Relaxed structures: C2/m SrBi2O4(100) on R-3c NdAlO3(10-14)

3 cells of SrBi2O4(100) on 2 of NdAlO3(10-14), with [011] along [20-2-1]; the film is strained by +1.5% and −0.1% in the plane and −0.3% along its normal. The learned potential PET-MAD placed the film on the substrate, for up to three pairs of terminations. DFT then relaxed up to 6 Å on each side of the interface, with the rest of the substrate held and the rest of the film rigid, and the same atoms of each slab alone.

The interface (28 Al, 24 Bi, 28 Nd, 132 O and 12 Sr atoms), relaxed in r2SCAN+rVV10:
224
Lattice="0 7.4902 0 -10.6328 0 0 0 0 50.4" pbc="T T F"
O -8.963 3.624 6.935
O -3.646 3.624 6.935
O -6.991 7.37 6.937
O -1.674 7.37 6.937
O -10.592 1.733 7.904
Nd -7.983 1.732 7.898
O -5.276 1.733 7.904
Nd -2.667 1.732 7.898
Nd -7.968 5.48 7.898
O -5.356 5.481 7.902
Nd -2.651 5.48 7.898
O -0.04 5.481 7.902
Al -10.422 3.614 8.034
Al -5.106 3.614 8.034
Al -5.528 7.358 8.035
Al -0.211 7.358 8.035
O -6.742 3.571 9.064
O -1.425 3.571 9.064
O -9.21 7.316 9.069
O -3.893 7.316 9.069
O -9.442 3.666 9.544
O -4.125 3.666 9.544
O -6.511 7.412 9.545
O -1.194 7.412 9.545
O -8.078 1.747 10.641
O -2.761 1.747 10.641
Al -7.968 3.62 10.644
Al -2.652 3.62 10.644
O -7.87 5.492 10.641
O -2.554 5.492 10.641
Al -7.982 7.365 10.645
Al -2.666 7.365 10.645
Nd -10.623 1.739 10.656
Nd -5.307 1.739 10.656
Nd -5.327 5.484 10.656
Nd -0.011 5.484 10.656
O -6.522 3.519 11.855
O -1.206 3.519 11.855
O -9.428 7.264 11.857
O -4.111 7.264 11.857
O -9.18 3.739 12.136
O -3.864 3.739 12.136
O -6.77 7.484 12.136
O -1.453 7.484 12.136
O -10.382 1.759 13.332
Nd -7.975 1.759 13.332
O -5.066 1.759 13.332
Nd -2.658 1.759 13.332
Al -5.316 3.631 13.332
Al 0 3.631 13.332
Nd -7.975 5.504 13.332
O -5.567 5.504 13.332
Nd -2.658 5.504 13.332
O -0.251 5.504 13.332
Al -5.316 7.376 13.332
Al 0 7.376 13.332
O -6.771 3.468 14.527
O -1.454 3.468 14.527
O -9.178 7.213 14.527
O -3.862 7.213 14.527
O -6.52 0.079 14.775
O -1.204 0.079 14.775
O -9.429 3.824 14.775
O -4.113 3.824 14.775
O -8.225 1.787 15.97
Nd -5.316 1.787 15.97
O -2.909 1.787 15.97
Nd 0 1.787 15.97
Al -7.975 3.66 15.97
Al -2.658 3.66 15.97
O -7.724 5.532 15.97
Nd -5.316 5.532 15.97
O -2.408 5.532 15.97
Nd 0 5.532 15.97
Al -7.975 7.405 15.97
Al -2.658 7.405 15.97
O -6.52 3.496 17.164
O -1.204 3.496 17.164
O -9.429 7.241 17.164
O -4.113 7.241 17.164
O -6.771 0.107 17.413
O -1.454 0.107 17.413
O -9.178 3.852 17.413
O -3.862 3.852 17.413
O -10.382 1.816 18.608
Nd -7.975 1.816 18.608
O -5.066 1.816 18.608
Nd -2.658 1.816 18.608
Al -5.316 3.688 18.608
Al 0 3.688 18.608
Nd -7.975 5.561 18.608
O -5.567 5.561 18.608
Nd -2.658 5.561 18.608
O -0.251 5.561 18.608
Al -5.316 7.433 18.608
Al 0 7.433 18.608
O -6.824 3.567 19.748
O -9.122 7.299 19.742
O -1.505 3.581 19.757
O -3.812 7.291 19.755
O -6.481 0.094 20.108
O -1.159 0.075 20.128
O -9.469 3.844 20.105
O -4.156 3.852 20.125
Nd -5.27 1.849 21.242
O -2.819 1.843 21.207
Nd -0.007 1.867 21.248
Al -7.974 3.708 21.247
Nd -5.342 5.607 21.237
Nd -0.027 5.595 21.229
Al -7.982 7.467 21.247
O -8.154 1.846 21.26
Al -2.663 3.697 21.287
O -7.816 5.587 21.289
O -2.507 5.594 21.331
Al -2.662 7.479 21.286
O -6.456 3.608 22.296
O -1.139 3.65 22.308
O -9.516 7.408 22.276
O -4.197 7.403 22.293
O -6.814 0.071 22.842
O -9.152 3.802 22.849
O -1.514 0.114 22.933
O -3.821 3.749 22.925
Al -10.444 0.001 23.809
Al -5.516 3.712 23.828
Al -0.185 3.741 23.823
O -5.455 5.598 23.847
Al -5.149 7.454 23.806
O -10.53 1.892 23.93
Nd -7.997 1.878 23.899
Nd -7.971 5.61 23.908
Nd -2.616 5.61 23.928
O -0.06 5.632 23.876
O -5.252 1.84 23.97
Nd -2.703 1.879 24.243
O -6.981 3.704 24.904
O -3.738 7.344 24.917
O -8.977 7.471 24.88
O -1.583 3.794 24.952
O -2.792 1.913 26.764
Bi -0.443 1.253 27.21
Bi -4.144 3.802 27.18
Bi -7.604 6.377 27.34
O -8.824 4.615 27.361
O -1.746 7.052 27.442
Bi -3.945 0.22 27.562
Bi -7.437 2.841 27.65
O -5.283 2.096 27.717
Bi -0.376 5.247 27.723
O -6.186 4.598 27.762
O -9.73 7.053 27.779
O -3.408 4.309 28.993
O -0.288 1.997 29.09
O -7.21 6.908 29.253
O -3.755 0.385 29.607
O -7.527 2.847 29.678
O -0.325 5.316 29.74
Sr -2.488 2.311 30.364
Sr -6.103 4.795 30.368
Sr -9.581 7.282 30.369
Sr -6.068 0.986 30.763
Sr -9.694 3.42 30.844
Sr -2.56 5.954 30.783
O -1.164 0.428 31.47
O -4.716 2.961 31.459
O -8.285 5.39 31.473
O -8.492 1.338 31.988
O -1.403 3.834 31.988
O -4.947 6.331 31.988
Bi -1.145 0.489 33.475
Bi -4.69 2.986 33.475
Bi -8.234 5.483 33.475
O -5.933 1.207 33.616
O -3.309 1.174 33.609
O -9.477 3.704 33.616
O -6.853 3.671 33.609
O -10.398 6.167 33.609
O -2.389 6.201 33.616
Bi -8.077 1.923 33.9
Bi -0.989 4.42 33.9
Bi -4.533 6.917 33.9
Bi -2.703 2.029 36.787
Bi -6.248 4.526 36.787
Bi -9.792 7.022 36.787
O -1.306 0.247 37.072
O -3.928 0.28 37.076
O -4.85 2.743 37.072
O -7.473 2.777 37.076
O -8.394 5.24 37.072
O -0.384 5.274 37.076
Bi -6.09 0.965 37.212
Bi -9.634 3.461 37.212
Bi -2.546 5.958 37.212
O -9.376 0.115 38.698
O -2.288 2.612 38.698
O -5.832 5.109 38.698
O -6.058 1.022 39.227
O -9.602 3.519 39.227
O -2.514 6.015 39.227
Sr -1.125 0.49 39.87
Sr -4.67 2.987 39.87
Sr -8.214 5.484 39.87
Sr -8.288 1.629 40.355
Sr -1.199 4.125 40.355
Sr -4.744 6.622 40.355
O -3.347 1.104 41.004
O -6.891 3.601 41.004
O -10.435 6.097 41.004
O -0.042 2.003 41.509
O -3.587 4.5 41.509
O -7.131 6.997 41.509
Bi -3.339 1.12 43.017
Bi -6.883 3.616 43.017
Bi -10.428 6.113 43.017
O -8.126 1.849 43.118
O -5.503 1.807 43.086
O -9.047 4.304 43.086
O -1.038 4.346 43.118
O -4.582 6.842 43.118
O -1.959 6.801 43.086
Bi -6.725 0.081 43.409
Bi -10.269 2.578 43.409
Bi -3.181 5.075 43.409

The strained slab of C2/m SrBi2O4(100) alone (24 Bi, 48 O and 12 Sr atoms), relaxed in r2SCAN+rVV10:
84
Lattice="0 7.4902 0 -10.6328 0 0 0 0 30.24" pbc="T T F"
Bi -0.545 1.343 7.044
Bi -4.089 3.84 7.044
Bi -7.633 6.337 7.044
O -5.302 2.121 7.396
O -2.676 2.083 7.361
O -8.846 4.617 7.397
O -6.221 4.579 7.361
O -9.765 7.076 7.361
O -1.758 7.114 7.396
Bi -3.923 0.316 7.473
Bi -7.467 2.813 7.473
Bi -0.379 5.309 7.473
O -0.114 1.954 8.925
O -3.658 4.45 8.925
O -7.202 6.947 8.925
O -3.907 0.345 9.479
O -7.452 2.841 9.479
O -0.363 5.338 9.479
Sr -2.508 2.323 10.101
Sr -6.052 4.82 10.101
Sr -9.596 7.316 10.101
Sr -6.126 0.962 10.607
Sr -9.671 3.459 10.606
Sr -2.582 5.955 10.607
O -1.189 0.439 11.24
O -4.733 2.935 11.24
O -8.277 5.432 11.24
O -8.511 1.338 11.762
O -1.423 3.834 11.762
O -4.967 6.331 11.762
Bi -1.165 0.489 13.249
Bi -4.709 2.986 13.249
Bi -8.254 5.483 13.249
O -5.952 1.207 13.39
O -3.329 1.174 13.383
O -9.497 3.704 13.39
O -6.873 3.67 13.383
O -10.417 6.167 13.383
O -2.408 6.201 13.39
Bi -8.097 1.923 13.674
Bi -1.008 4.42 13.674
Bi -4.553 6.917 13.674
Bi -2.723 2.029 16.562
Bi -6.267 4.526 16.562
Bi -9.812 7.022 16.562
O -1.326 0.246 16.847
O -4.87 2.743 16.847
O -8.414 5.24 16.847
O -3.948 0.28 16.85
O -7.492 2.777 16.85
O -0.404 5.274 16.85
Bi -6.11 0.965 16.987
Bi -9.654 3.461 16.987
Bi -2.566 5.958 16.987
O -9.396 0.115 18.472
O -2.307 2.612 18.472
O -5.852 5.109 18.472
O -6.078 1.022 19.001
O -9.622 3.518 19.001
O -2.534 6.015 19.001
Sr -1.145 0.49 19.644
Sr -4.689 2.987 19.644
Sr -8.233 5.483 19.644
Sr -8.307 1.629 20.13
Sr -1.219 4.125 20.13
Sr -4.763 6.622 20.13
O -3.366 1.104 20.779
O -6.911 3.6 20.779
O -10.455 6.097 20.779
O -0.062 2.003 21.283
O -3.606 4.5 21.283
O -7.151 6.997 21.283
Bi -3.359 1.12 22.791
Bi -6.903 3.616 22.791
Bi -10.447 6.113 22.791
O -8.146 1.849 22.893
O -5.523 1.807 22.86
O -9.067 4.304 22.86
O -1.058 4.346 22.893
O -4.602 6.842 22.893
O -1.978 6.801 22.86
Bi -6.745 0.081 23.183
Bi -10.289 2.578 23.183
Bi -3.2 5.074 23.183
